Relaxed structures from a DFT study of these cases:
- a 2-atom W cluster on monolayer 1T-HfS2
- a single W adatom on monolayer 1T-HfS2
- a 3-atom W cluster on monolayer 1T-HfS2
- a 4-atom W cluster on monolayer 1T-HfS2
- a 5-atom W cluster on monolayer 1T-HfS2
- a 6-atom W cluster on monolayer 1T-HfS2

They can include metastable forms and reference structures, such as a clean host or a free molecule. Learned potentials proposed many of the starting structures, and made any amorphous part.

A slab (Hf16S32W3), relaxed in r2SCAN+rVV10:
51
Lattice="14.534 0 0 7.267 12.5868 0 0 0 21.4" pbc="T T F"
S 8.607 11.263 1.492
S 10.904 2.059 1.946
S 14.565 2.11 1.913
S 12.717 5.245 1.907
S 9.052 5.267 1.946
S 10.927 8.413 1.915
S 7.266 2.097 1.967
S 5.434 5.343 2.036
S 16.407 5.349 2.015
S 14.653 8.388 2.017
S 16.427 11.475 2.036
S 3.624 2.255 2.085
S 7.2 8.405 2.068
S 12.847 11.45 2.09
S 19.963 11.472 2.068
S 18.183 8.4 2.178
Hf 10.586 12.407 2.278
Hf 0.128 0.031 3.378
Hf 7.496 0.043 3.389
Hf 12.696 3.139 3.351
Hf 9.14 3.18 3.365
Hf 5.6 3.322 3.388
Hf 16.161 3.277 3.397
Hf 10.883 6.279 3.352
Hf 14.505 6.277 3.371
Hf 12.735 9.211 3.401
Hf 9.173 9.534 3.378
Hf 7.306 6.394 3.487
Hf 18.276 12.57 3.486
Hf 18.156 6.31 3.585
Hf 16.36 9.422 3.586
Hf 5.514 9.477 3.591
W 3.505 1.489 4.459
W 12.127 11.731 4.463
S 12.727 1.102 4.84
S 10.91 4.201 4.808
S 9.134 7.325 4.84
S 9.148 1.109 4.873
S 3.626 4.065 4.901
S 7.351 4.221 4.873
S 14.409 4.255 4.867
S 12.707 7.202 4.869
S 14.419 10.548 4.903
S 7.375 10.551 4.945
S 5.482 7.323 4.992
S 16.302 7.314 4.967
S 18.168 10.526 4.993
W 9.576 11.82 4.976
S 5.76 1.228 5.111
S 1.285 1.392 5.367
S 10.934 9.856 5.369

A slab (Hf16S32W3), relaxed in PBEsol:
51
Lattice="14.3895 0 0 7.1948 12.4617 0 0 0 21.1873" pbc="T T F"
S 14.39 2.132 1.827
S 12.638 5.165 1.827
S 16.141 5.165 1.827
S 7.195 8.308 1.794
S 5.387 5.081 1.907
S 9.003 5.081 1.908
S 10.893 8.355 1.908
S 17.887 8.357 1.908
S 9.086 11.487 1.907
S 19.693 11.486 1.908
S 3.659 2.041 2.014
S 10.729 2.04 2.015
S 14.389 8.379 2.013
S 7.195 2.057 2.156
S 12.608 11.433 2.156
S 16.171 11.434 2.156
Hf 14.389 0.058 3.225
Hf 7.194 6.237 3.173
Hf 10.843 6.202 3.227
Hf 17.937 6.203 3.226
Hf 5.402 9.343 3.176
Hf 8.989 9.344 3.172
Hf 12.606 3.124 3.334
Hf 16.173 3.125 3.335
Hf 14.39 6.213 3.334
Hf 3.569 0.029 3.524
Hf 10.82 0.027 3.524
Hf 5.357 3.125 3.523
Hf 9.031 3.126 3.524
Hf 12.602 9.308 3.523
Hf 16.178 9.308 3.522
Hf 7.195 0 3.615
S 1.736 1.093 4.824
S 12.653 1.093 4.824
S 3.519 4.18 4.824
S 10.871 4.179 4.824
S 14.389 4.154 4.791
S 12.608 7.189 4.824
S 16.172 7.189 4.824
S 7.193 4.36 4.944
S 5.103 7.101 4.853
S 9.289 7.099 4.856
S 10.614 10.282 4.944
S 18.164 10.281 4.945
S 7.194 10.723 4.853
S 5.347 1.067 5.009
S 9.042 1.067 5.008
S 14.39 10.328 5.008
W 7.195 6.864 5.901
W 5.944 9.03 5.905
W 8.446 9.031 5.901

A slab (Hf16S32W3), relaxed in rev-vdW-DF2:
51
Lattice="14.5171 0 0 7.2586 12.5722 0 0 0 21.3752" pbc="T T F"
S 7.258 8.381 1.843
S 14.517 2.144 1.859
S 5.435 5.138 1.939
S 9.083 5.14 1.939
S 12.744 5.214 1.859
S 16.289 5.214 1.858
S 10.978 8.422 1.939
S 18.056 8.424 1.939
S 9.154 11.582 1.939
S 19.879 11.581 1.939
S 3.689 2.062 2.033
S 10.83 2.062 2.031
S 14.518 8.45 2.032
S 7.257 2.079 2.164
S 12.717 11.533 2.164
S 16.317 11.532 2.163
Hf 7.258 6.29 3.22
Hf 5.449 9.426 3.224
Hf 9.069 9.427 3.219
Hf 14.516 0.055 3.267
Hf 10.936 6.258 3.269
Hf 18.098 6.259 3.266
Hf 12.718 3.152 3.365
Hf 16.316 3.152 3.364
Hf 14.517 6.268 3.364
Hf 3.602 0.029 3.544
Hf 10.915 0.029 3.542
Hf 5.405 3.152 3.545
Hf 9.112 3.151 3.542
Hf 12.714 9.392 3.543
Hf 16.321 9.392 3.544
Hf 7.259 0 3.62
S 14.518 4.191 4.826
S 1.763 1.105 4.857
S 12.753 1.105 4.858
S 3.554 4.207 4.858
S 10.962 4.205 4.858
S 5.14 7.159 4.907
S 9.378 7.157 4.912
S 12.727 7.262 4.858
S 16.308 7.261 4.858
S 7.257 10.827 4.908
S 5.401 1.071 5.028
S 9.116 1.073 5.028
S 7.26 4.371 4.975
S 10.731 10.386 4.975
S 14.516 10.428 5.027
S 18.302 10.389 4.976
W 7.258 6.935 5.96
W 6.004 9.105 5.964
W 8.512 9.106 5.959

A slab (Hf16S32W3, net moment 0.5 μB), relaxed in PBEsol:
51
Lattice="14.3895 0 0 7.1948 12.4617 0 0 0 21.1873" pbc="T T F"
S 3.638 2.1 1.807
S 7.237 2.067 1.909
S 10.798 2.103 1.949
S 14.339 2.105 1.921
S 5.409 5.233 1.909
S 16.117 5.262 1.928
S 7.221 8.3 1.949
S 17.947 8.312 1.919
S 12.615 11.327 1.929
S 8.993 11.365 1.921
S 16.172 11.386 1.919
S 19.827 11.447 1.946
S 9.027 5.212 2.002
S 14.324 8.27 2.049
S 12.578 5.207 2.061
S 10.798 8.289 2.062
Hf 16.205 3.158 3.211
Hf 10.837 12.454 3.213
Hf 5.418 3.128 3.303
Hf 19.748 9.344 3.317
Hf 17.966 12.43 3.317
Hf 0.084 0.048 3.397
Hf 8.995 3.104 3.406
Hf 12.562 3.112 3.442
Hf 7.185 6.238 3.406
Hf 17.989 6.238 3.375
Hf 8.976 9.323 3.442
Hf 16.175 9.338 3.432
Hf 14.397 12.46 3.376
Hf 10.777 6.222 3.512
Hf 14.366 6.241 3.52
Hf 12.588 9.321 3.52
S 5.395 1.047 4.755
S 8.988 1.011 4.825
S 2.161 1.248 4.767
S 3.603 4.149 4.754
S 7.166 4.137 4.821
S 5.369 7.278 4.825
S 17.98 10.381 4.817
S 12.446 0.97 4.91
S 10.781 4.109 4.923
S 8.949 7.282 4.923
S 16.218 7.263 4.887
S 7.063 10.294 4.91
S 14.399 10.413 4.888
S 14.443 4.086 4.985
S 12.581 7.263 4.994
S 10.76 10.464 4.985
W 14.491 1.733 5.697
W 8.747 11.683 5.697
W 0.818 0.472 7.538

A slab (Hf16S32W3, net moment 0.5 μB), relaxed in rev-vdW-DF2:
51
Lattice="14.5171 0 0 7.2586 12.5722 0 0 0 21.3752" pbc="T T F"
S 3.672 2.119 1.833
S 7.296 2.087 1.935
S 5.456 5.275 1.935
S 18.108 8.39 1.95
S 10.895 2.118 1.976
S 14.47 2.118 1.954
S 9.101 5.254 2.022
S 16.266 5.303 1.952
S 7.282 8.376 1.975
S 12.725 11.436 1.952
S 9.07 11.473 1.954
S 16.32 11.488 1.95
S 20.005 11.55 1.982
S 12.69 5.247 2.083
S 14.459 8.348 2.073
S 10.889 8.366 2.082
Hf 16.348 3.181 3.241
Hf 10.928 12.567 3.244
Hf 5.464 3.154 3.342
Hf 19.928 9.43 3.349
Hf 18.13 12.543 3.349
Hf 7.263 -0.001 3.406
Hf 9.073 3.129 3.434
Hf 3.631 6.291 3.405
Hf 7.246 6.292 3.434
Hf 0.09 0.051 3.453
Hf 12.679 3.135 3.475
Hf 10.871 6.276 3.529
Hf 14.492 6.293 3.54
Hf 9.054 9.412 3.473
Hf 12.696 9.405 3.539
Hf 16.321 9.423 3.467
S 5.446 1.054 4.793
S 2.186 1.263 4.811
S 3.635 4.189 4.792
S 9.064 1.024 4.858
S 7.232 4.175 4.856
S 10.875 4.151 4.95
S 5.418 7.337 4.857
S 9.032 7.343 4.949
S 16.358 7.324 4.917
S 14.522 10.504 4.918
S 18.139 10.472 4.855
S 12.549 0.989 4.954
S 14.57 4.122 5.013
S 12.688 7.326 5.013
S 7.131 10.373 4.953
S 10.855 10.556 5.013
W 14.618 1.734 5.763
W 8.812 11.792 5.763
W 0.822 0.474 7.605

A slab (Hf16S32W4), relaxed in r2SCAN+rVV10:
52
Lattice="14.534 0 0 7.267 12.5868 0 0 0 21.4" pbc="T T F"
S 6.963 8.167 1.53
S 8.972 11.894 1.563
S 12.761 11.574 1.662
S 7.251 2.175 1.925
S 14.688 8.275 1.886
S 16.41 11.54 1.88
S 10.931 2.121 1.96
S 9.162 5.273 1.967
S 12.775 5.262 2.036
S 18.186 8.315 2.026
S 20.072 11.553 1.976
S 3.628 2.122 2.056
S 14.605 2.146 2.083
S 5.427 5.225 2.098
S 16.405 5.235 2.14
S 10.845 8.376 2.148
Hf 8.698 9.642 2.448
Hf 7.263 0.023 3.17
Hf 12.894 9.568 3.163
Hf 7.357 6.365 3.318
Hf 16.355 9.436 3.329
Hf 19.963 9.492 3.335
Hf 10.85 12.342 3.274
Hf 10.911 0.038 3.392
Hf 9.079 3.134 3.409
Hf 12.765 3.135 3.44
Hf 5.419 3.12 3.465
Hf 10.946 6.167 3.485
Hf 3.642 6.279 3.546
Hf 14.559 6.32 3.514
Hf 7.327 12.562 3.458
Hf 1.867 3.088 3.558
W 10.476 8.925 4.567
S 5.413 0.862 4.814
S 9.022 1.008 4.768
S 12.671 1.092 4.844
S 7.29 4.199 4.812
S 12.691 7.496 4.838
S 18.149 10.505 4.783
S 14.579 10.585 4.793
S 10.904 4.119 4.896
S 14.533 4.216 4.938
S 16.367 7.417 4.926
S 5.672 7.501 4.9
W 7.869 8.914 4.93
S 1.887 0.964 4.951
S 3.698 4.197 4.994
S 9.156 6.909 5.251
W 9.194 11.003 5.292
W 12.305 11.123 5.319
S 6.785 10.984 5.492
S 10.893 10.06 6.744

A slab (Hf16S32W4), relaxed in r2SCAN+rVV10:
52
Lattice="14.534 0 0 7.267 12.5868 0 0 0 21.4" pbc="T T F"
S 9.089 5.24 1.942
S 18.136 8.41 1.945
S 7.262 2.098 1.973
S 10.912 2.097 1.961
S 14.543 2.093 2.029
S 5.438 5.22 1.954
S 12.725 5.234 1.961
S 16.349 5.194 1.979
S 7.282 8.411 1.952
S 10.895 8.393 1.968
S 14.515 8.406 1.983
S 16.327 11.549 1.986
S 9.086 11.551 2.046
S 20.026 11.566 1.979
S 3.625 2.086 2.052
S 12.661 11.571 2.107
Hf 7.285 0.012 3.406
Hf 10.915 0.01 3.404
Hf 12.73 3.14 3.411
Hf 5.462 3.156 3.431
Hf 9.094 3.151 3.388
Hf 7.258 6.298 3.362
Hf 10.902 6.28 3.388
Hf 14.534 6.277 3.404
Hf 18.158 6.312 3.358
Hf 9.082 9.426 3.429
Hf 12.716 9.414 3.395
Hf 16.346 9.446 3.443
Hf 19.965 9.438 3.354
Hf 0.014 -0.001 3.471
Hf 1.824 3.136 3.471
Hf 3.565 0.032 3.567
S 9.131 1.064 4.846
S 7.289 4.232 4.839
S 10.894 4.2 4.838
S 5.447 7.346 4.803
S 9.065 7.307 4.837
S 12.727 7.297 4.843
S 16.347 7.346 4.836
S 18.163 10.492 4.837
S 12.694 1.057 4.879
S 14.516 4.213 4.879
S 3.649 4.364 4.941
S 7.132 10.392 4.938
S 14.543 10.483 4.911
S 1.654 1.142 5.105
S 5.79 1.217 5.079
S 10.925 10.114 5.071
W 3.652 2.11 5.721
W 9.082 11.517 5.722
W 11.672 12.14 6.125
W 2.677 0.556 7.394

A slab (Hf16S32W4), relaxed in r2SCAN+rVV10:
52
Lattice="14.534 0 0 7.267 12.5868 0 0 0 21.4" pbc="T T F"
S 5.615 5.147 1.946
S 16.351 5.086 1.932
S 12.555 5.151 1.949
S 14.396 8.47 1.932
S 18.307 8.472 1.931
S 16.349 11.729 1.946
S 3.682 2.052 2.014
S 14.486 2.054 2.013
S 7.328 8.373 2.016
S 10.838 8.371 2.013
S 12.702 11.602 2.014
S 19.999 11.6 2.016
S 7.291 2.112 2.056
S 10.877 2.111 2.059
S 9.083 5.217 2.059
S 9.084 11.538 2.077
Hf 1.816 3.094 3.313
Hf 5.491 9.464 3.325
Hf 12.671 9.466 3.313
Hf 3.864 6.159 3.418
Hf 14.306 6.162 3.423
Hf 16.349 9.707 3.418
Hf 3.632 -0.001 3.522
Hf 7.273 0.035 3.465
Hf 10.897 0.034 3.466
Hf 5.483 3.135 3.465
Hf 12.687 3.135 3.466
Hf 7.295 6.273 3.466
Hf 10.876 6.273 3.466
Hf 9.081 9.443 3.515
Hf 7.268 12.583 3.515
Hf 9.085 3.147 3.554
S 16.356 7.346 3.745
S 1.815 1.075 4.917
S 5.458 1.053 4.936
S 12.708 1.054 4.934
S 9.084 7.331 4.934
S 7.246 10.477 4.92
S 10.922 10.475 4.917
S 9.084 1.047 4.958
S 3.642 4.104 4.953
S 14.524 4.103 4.954
S 7.266 4.196 4.958
S 10.902 4.197 4.958
S 5.534 7.376 4.953
S 12.632 7.38 4.954
S 14.459 10.542 4.953
S 18.238 10.544 4.953
W 16.349 5.63 5.422
W 14.867 8.197 5.422
W 17.836 8.2 5.417
W 16.35 7.342 7.103

A slab (Hf16S32W4), relaxed in r2SCAN+rVV10:
52
Lattice="14.534 0 0 7.267 12.5868 0 0 0 21.4" pbc="T T F"
S 7.001 8.166 1.456
S 8.947 11.905 1.627
S 12.746 11.581 1.678
S 7.246 2.177 1.929
S 14.67 8.268 1.893
S 18.12 8.279 1.924
S 16.392 11.537 1.879
S 10.928 2.13 1.983
S 9.153 5.263 1.963
S 20.06 11.61 1.967
S 3.622 2.123 2.062
S 14.583 2.095 2.133
S 5.418 5.235 2.066
S 12.765 5.235 2.058
S 16.384 5.217 2.138
S 10.878 8.353 2.134
Hf 8.735 9.629 2.432
Hf 19.915 9.449 3.136
Hf 7.273 0.036 3.154
Hf 12.889 9.586 3.183
Hf 7.348 6.384 3.294
Hf 16.33 9.437 3.323
Hf 10.858 12.364 3.296
Hf 10.922 0.033 3.401
Hf 9.084 3.148 3.43
Hf 5.413 3.157 3.447
Hf 12.77 3.115 3.482
Hf 10.936 6.179 3.48
Hf 3.621 6.274 3.515
Hf 14.538 6.313 3.515
Hf 1.845 3.063 3.564
Hf 7.332 12.473 3.566
W 10.527 8.915 4.582
S 18.211 10.459 4.714
S 5.442 0.887 4.827
S 9.011 1.005 4.768
S 7.274 4.231 4.803
S 12.694 7.479 4.847
S 5.658 7.58 4.818
S 14.591 10.574 4.819
S 12.639 1.068 4.887
S 10.884 4.136 4.915
S 16.374 7.42 4.908
W 7.863 9.009 4.88
S 1.915 0.98 4.978
S 3.701 4.22 4.979
S 14.537 4.214 4.955
S 9.103 6.978 5.213
W 9.325 11.025 5.346
W 12.327 11.162 5.358
S 6.942 11.055 5.687
S 10.991 9.978 6.758

A slab (Hf16S32W4), relaxed in PBEsol:
52
Lattice="14.3895 0 0 7.1948 12.4617 0 0 0 21.1873" pbc="T T F"
S 8.983 5.2 1.846
S 10.822 2.047 1.886
S 7.173 2.062 1.875
S 3.607 2.169 1.885
S 5.33 5.236 1.927
S 12.631 5.183 1.888
S 7.125 8.344 1.93
S 10.794 8.337 1.881
S 8.922 11.369 1.892
S 12.559 11.442 1.929
S 14.414 2.062 1.955
S 16.206 5.183 1.978
S 14.406 8.355 2.03
S 17.887 8.366 2.047
S 16.159 11.384 2.026
S 19.805 11.411 1.978
Hf 3.512 0.055 3.183
Hf 9.028 3.12 3.287
Hf 12.62 3.099 3.347
Hf 5.455 3.175 3.325
Hf 7.188 6.233 3.309
Hf 10.806 6.199 3.292
Hf 8.971 9.263 3.329
Hf 7.197 0.031 3.371
Hf 10.8 0.009 3.395
Hf 1.819 3.121 3.412
Hf 14.386 6.221 3.397
Hf 17.961 6.279 3.448
Hf 12.563 9.332 3.379
Hf 19.731 9.346 3.449
Hf 7.201 12.441 3.415
Hf 16.129 9.38 3.579
S 9.055 1.094 4.798
S 12.6 1.056 4.841
S 14.381 4.137 4.841
S 7.245 4.191 4.771
S 10.783 4.158 4.763
S 8.984 7.205 4.774
S 12.574 7.189 4.802
S 1.749 1.066 4.938
S 3.622 4.238 4.921
S 5.42 7.254 4.858
S 16.135 7.264 4.921
S 7.131 10.321 4.925
S 17.964 10.435 4.921
S 14.167 10.515 5.032
S 6.009 1.359 5.177
S 10.818 9.685 5.193
W 3.803 1.931 5.573
W 9.222 11.315 5.576
W 11.919 11.808 5.585
W 3.071 0.3 7.195

A slab (Hf16S32W4), relaxed in rev-vdW-DF2:
52
Lattice="14.5171 0 0 7.2586 12.5722 0 0 0 21.3752" pbc="T T F"
S 10.9 2.096 1.945
S 5.433 5.212 1.935
S 9.079 5.234 1.926
S 12.708 5.227 1.944
S 7.276 8.404 1.934
S 18.113 8.401 1.922
S 3.622 2.083 2.039
S 7.252 2.099 1.957
S 14.531 2.087 2.014
S 16.33 5.185 1.956
S 10.88 8.384 1.955
S 14.495 8.396 1.961
S 9.078 11.538 2.036
S 16.307 11.538 1.965
S 20.006 11.553 1.957
S 12.647 11.558 2.089
Hf 18.137 6.31 3.348
Hf 19.935 9.425 3.346
Hf 7.28 0.011 3.399
Hf 10.902 0.009 3.398
Hf 9.085 3.148 3.388
Hf 12.717 3.135 3.408
Hf 5.458 3.157 3.43
Hf 7.249 6.292 3.356
Hf 10.889 6.272 3.387
Hf 14.517 6.27 3.397
Hf 9.068 9.411 3.43
Hf 12.704 9.402 3.39
Hf 16.323 9.436 3.437
Hf 1.825 3.14 3.465
Hf 7.267 12.565 3.465
Hf 3.568 0.032 3.561
S 5.439 7.338 4.81
S 9.052 7.294 4.85
S 16.325 7.338 4.841
S 18.14 10.48 4.841
S 9.123 1.062 4.856
S 12.679 1.054 4.888
S 7.282 4.23 4.851
S 10.883 4.194 4.851
S 14.5 4.208 4.887
S 3.643 4.365 4.949
S 12.715 7.285 4.853
S 7.115 10.377 4.949
S 14.525 10.47 4.921
S 1.64 1.148 5.116
S 5.805 1.227 5.097
S 10.915 10.079 5.089
W 3.655 2.107 5.737
W 9.076 11.497 5.738
W 11.684 12.112 6.134
W 2.697 0.541 7.432

A slab (Hf16S32W4), relaxed in PBEsol:
52
Lattice="14.3895 0 0 7.1948 12.4617 0 0 0 21.1873" pbc="T T F"
S 5.58 5.086 1.875
S 12.407 5.086 1.874
S 16.188 5.054 1.913
S 14.269 8.377 1.913
S 18.107 8.377 1.913
S 16.188 11.636 1.875
S 3.632 2.028 1.985
S 14.355 2.028 1.985
S 7.206 2.083 1.987
S 10.781 2.083 1.987
S 8.993 5.179 1.987
S 7.255 8.302 1.985
S 10.732 8.303 1.985
S 12.566 11.478 1.985
S 19.811 11.478 1.985
S 8.993 11.423 2.062
Hf 1.799 3.057 3.331
Hf 3.852 6.083 3.326
Hf 14.134 6.084 3.326
Hf 5.447 9.376 3.331
Hf 12.54 9.376 3.331
Hf 16.188 9.641 3.326
Hf 7.199 0.041 3.429
Hf 10.787 0.04 3.428
Hf 5.433 3.099 3.429
Hf 12.553 3.099 3.428
Hf 7.227 6.207 3.428
Hf 10.759 6.207 3.428
Hf 3.601 0.002 3.498
Hf 14.386 0.002 3.499
Hf 8.993 3.115 3.472
Hf 8.993 9.342 3.499
S 16.188 7.269 3.769
S 5.413 1.048 4.919
S 12.574 1.048 4.919
S 1.799 1.071 4.92
S 8.993 1.054 4.913
S 3.635 4.085 4.919
S 7.208 4.146 4.913
S 10.778 4.146 4.913
S 14.351 4.085 4.919
S 8.994 7.25 4.919
S 5.475 7.271 4.919
S 12.512 7.271 4.919
S 7.167 10.368 4.92
S 10.82 10.369 4.92
S 14.349 10.452 4.919
S 18.027 10.452 4.919
W 16.188 5.548 5.353
W 14.697 8.13 5.353
W 17.679 8.13 5.354
W 16.189 7.269 7.053

A slab (Hf16S32W4), relaxed in rev-vdW-DF2:
52
Lattice="14.5171 0 0 7.2586 12.5722 0 0 0 21.3752" pbc="T T F"
S 5.615 5.139 1.913
S 12.532 5.14 1.914
S 16.332 5.093 1.927
S 14.391 8.454 1.927
S 18.274 8.455 1.927
S 16.331 11.722 1.913
S 3.67 2.048 2.003
S 14.476 2.048 2.002
S 7.279 2.107 2.024
S 10.868 2.107 2.024
S 9.073 5.215 2.024
S 7.319 8.37 2.003
S 10.827 8.37 2.002
S 12.682 11.584 2.003
S 19.981 11.583 2.003
S 9.073 11.524 2.079
Hf 1.815 3.092 3.325
Hf 5.486 9.454 3.329
Hf 12.659 9.454 3.325
Hf 3.877 6.142 3.401
Hf 14.271 6.144 3.401
Hf 16.331 9.715 3.401
Hf 0 -0.001 3.527
Hf 3.629 0 3.529
Hf 7.265 0.038 3.454
Hf 10.882 0.038 3.453
Hf 5.481 3.13 3.454
Hf 9.074 3.143 3.532
Hf 12.666 3.13 3.454
Hf 7.288 6.262 3.453
Hf 10.858 6.261 3.453
Hf 9.072 9.43 3.527
S 16.334 7.335 3.769
S 1.814 1.078 4.94
S 5.46 1.057 4.945
S 12.686 1.057 4.944
S 9.073 7.315 4.944
S 7.233 10.462 4.941
S 10.914 10.461 4.94
S 9.073 1.053 4.955
S 3.653 4.102 4.965
S 14.493 4.102 4.965
S 7.263 4.188 4.955
S 10.883 4.188 4.955
S 5.533 7.356 4.965
S 12.613 7.357 4.965
S 14.452 10.542 4.965
S 18.21 10.543 4.965
W 16.331 5.609 5.421
W 14.838 8.195 5.421
W 17.826 8.197 5.42
W 16.332 7.334 7.121

A slab (Hf16S32W5, net moment 2 μB), relaxed in r2SCAN+rVV10:
53
Lattice="14.534 0 0 7.267 12.5868 0 0 0 21.4" pbc="T T F"
S 3.614 2.06 1.909
S 16.386 5.244 1.915
S 5.495 5.367 1.917
S 10.786 8.326 1.888
S 14.629 8.39 1.887
S 9.006 11.506 1.879
S 14.489 2.063 1.993
S 9.035 5.223 2.026
S 12.699 5.191 1.952
S 18.287 8.465 2.028
S 12.773 11.575 1.989
S 7.298 1.997 2.107
S 10.853 2.049 2.109
S 7.243 8.426 2.085
S 19.968 11.547 2.138
S 16.328 11.604 2.17
Hf 12.668 9.359 3.091
Hf 5.411 3.27 3.174
Hf 1.812 3.13 3.335
Hf 14.537 6.263 3.331
Hf 10.773 12.467 3.348
Hf 10.906 6.283 3.384
Hf 18.166 6.319 3.398
Hf 16.472 9.42 3.373
Hf 12.724 3.122 3.455
Hf 9.053 3.196 3.492
Hf 7.292 6.371 3.518
Hf 9.07 9.529 3.515
Hf 7.339 12.576 3.518
Hf 5.56 9.499 3.611
Hf 18.202 12.574 3.576
Hf 14.46 12.55 3.668
S 12.739 7.341 4.739
S 5.208 1.242 4.775
S 3.66 4.22 4.766
S 14.561 4.224 4.821
S 16.344 7.315 4.813
S 11.119 10.297 4.782
S 1.833 1.203 4.915
S 7.163 4.173 4.87
S 10.908 4.226 4.885
S 5.432 7.31 4.932
S 9.13 7.348 4.906
S 14.477 10.21 4.852
S 12.767 1.074 4.97
S 18.127 10.46 4.986
S 9.119 1.131 5.091
S 7.302 10.524 5.101
W 9.414 11.577 5.663
W 6.95 0.901 6.325
W 13.801 11.299 6.874
W 4.44 0.48 6.996
W 11.413 10.802 7.204

A slab (Hf16S32W5, net moment 2 μB), relaxed in r2SCAN+rVV10:
53
Lattice="14.534 0 0 7.267 12.5868 0 0 0 21.4" pbc="T T F"
S 8.997 5.15 1.905
S 18.21 8.312 1.892
S 7.284 8.362 1.92
S 10.929 8.435 1.92
S 12.704 11.615 1.889
S 20.023 11.58 1.949
S 16.346 11.663 1.885
S 10.892 2.147 2.014
S 5.445 5.112 2.028
S 14.53 8.333 1.999
S 9.097 11.591 1.996
S 3.613 2.102 2.141
S 7.221 2.098 2.077
S 14.56 2.157 2.102
S 12.817 5.268 2.097
S 16.282 5.231 2.173
Hf 16.391 9.526 3.105
Hf 10.772 6.262 3.166
Hf 5.475 9.453 3.327
Hf 9.102 9.45 3.335
Hf 10.91 0.003 3.377
Hf 3.71 6.204 3.376
Hf 7.245 6.282 3.403
Hf 12.763 9.616 3.378
Hf 0.025 0.003 3.456
Hf 9.03 3.089 3.501
Hf 12.665 3.147 3.474
Hf 10.948 12.524 3.529
Hf 14.451 12.555 3.513
Hf 5.452 3.023 3.6
Hf 1.845 3.124 3.578
Hf 14.528 6.378 3.667
S 18.183 10.475 4.738
S 9.08 7.304 4.766
S 5.472 7.361 4.814
S 12.436 7.444 4.77
S 7.255 10.449 4.818
S 14.823 10.412 4.804
S 9.104 1.013 4.899
S 12.692 1.028 4.878
S 7.285 4.221 4.924
S 10.869 4.289 4.857
S 16.559 7.525 4.862
S 10.765 10.402 4.937
S 1.816 0.994 4.972
S 3.64 4.242 4.984
S 5.44 1.003 5.1
S 14.47 4.125 5.084
W 12.85 11.238 5.669
W 13.589 6.114 6.337
W 15.278 7.57 6.884
W 12.691 8.488 6.996
W 14.505 9.876 7.219

A slab (Hf16S32W5), relaxed in r2SCAN+rVV10:
53
Lattice="14.534 0 0 7.267 12.5868 0 0 0 21.4" pbc="T T F"
S 5.477 5.568 1.727
S 7.363 2.016 1.845
S 3.558 2.017 1.914
S 12.706 5.191 2.033
S 16.342 5.224 1.956
S 9.114 5.26 1.975
S 14.529 8.369 2.005
S 18.219 8.487 1.987
S 12.704 11.434 1.999
S 10.909 2.034 2.081
S 14.504 2.065 2.06
S 10.891 8.372 2.065
S 7.305 8.481 2.06
S 16.357 11.556 2.066
S 19.965 11.564 2.121
S 9.083 11.524 2.159
Hf 5.489 3.368 2.742
Hf 18.138 6.364 3.329
Hf 1.86 3.124 3.41
Hf 9.065 3.169 3.356
Hf 14.537 6.283 3.421
Hf 7.307 6.371 3.402
Hf 16.345 9.421 3.405
Hf 12.719 3.131 3.531
Hf 10.935 6.283 3.471
Hf 9.122 9.444 3.527
Hf 12.71 9.451 3.49
Hf 14.445 12.45 3.482
Hf 21.772 12.58 3.502
Hf 19.978 9.456 3.557
Hf 10.962 12.47 3.638
Hf 18.119 12.567 3.578
S 5.403 1.491 4.308
S 7.116 4.131 4.654
S 3.75 4.257 4.715
S 16.384 7.291 4.842
S 10.832 4.166 4.894
S 14.576 4.193 4.884
S 5.45 7.301 4.857
S 9.063 7.269 4.918
S 12.744 7.276 4.91
S 12.698 1.049 4.981
S 8.993 1.079 5.011
S 1.712 1.177 5.049
S 14.663 10.297 4.975
S 7.274 10.496 5.005
S 18.151 10.454 4.965
S 10.954 10.233 5.12
W 3.9 2.077 5.978
W 12.934 11.567 5.998
W 6.709 1.335 6.116
W 10.454 12.272 6.34
W 4.963 0.704 7.705

A slab (Hf16S32W5), relaxed in r2SCAN+rVV10:
53
Lattice="14.534 0 0 7.267 12.5868 0 0 0 21.4" pbc="T T F"
S 3.596 2.056 1.114
S 5.443 5.603 1.219
S 16.276 5.487 1.613
S 7.525 2.013 1.811
S 14.249 1.86 1.866
S 9.187 5.141 1.919
S 7.203 8.569 1.878
S 12.733 5.197 2.038
S 10.929 8.445 2.015
S 14.581 8.43 2.044
S 18.177 8.571 1.965
S 12.787 11.574 2.012
S 8.911 11.648 2.074
S 10.792 2.073 2.197
Hf 5.497 3.314 2.231
S 16.32 11.621 2.235
S 20.026 11.624 2.322
Hf 16.242 3.11 2.415
Hf 3.593 0.302 2.979
Hf 7.253 6.245 2.962
Hf 3.767 6.281 3.007
Hf 9.014 9.421 3.343
Hf 14.626 6.239 3.387
Hf 10.876 6.286 3.424
Hf 12.779 9.435 3.434
Hf 12.635 3.103 3.455
Hf 16.375 9.453 3.547
Hf 19.985 9.457 3.52
Hf 10.883 0.024 3.622
Hf 7.081 0.152 3.564
Hf 8.821 3.236 3.663
Hf 0.16 0.112 3.872
S 3.79 3.985 4.133
S 14.922 3.919 4.558
S 5.52 7.046 4.694
S 16.53 7.166 4.731
S 8.957 7.287 4.687
W 5.103 2.083 4.85
S 12.777 7.311 4.823
S 10.847 10.588 4.816
W 2.382 2.126 4.893
S 10.854 4.246 4.909
W 6.133 4.479 4.924
S 14.485 10.52 4.921
S 7.319 10.372 4.958
S 18.175 10.406 5.026
S 8.996 1.073 5.09
S 12.694 1.158 5.063
W 3.618 0.139 5.822
W 7.288 2.516 6.03
S 1.314 0.558 6.292
S 5.757 0.566 6.648
S 7.428 4.625 6.887
